Relaxed crystal structures

NiHf2N2 (I4/mmm), relaxed in r2SCAN:
{"group": "I4/mmm", "cell": {"a": 3.159, "c": 11.702}, "sites": [["Ni", "2a", 0, 0, 0], ["Hf", "4e", 0, 0, 0.3554], ["N", "4e", 0, 0, 0.1646]]}
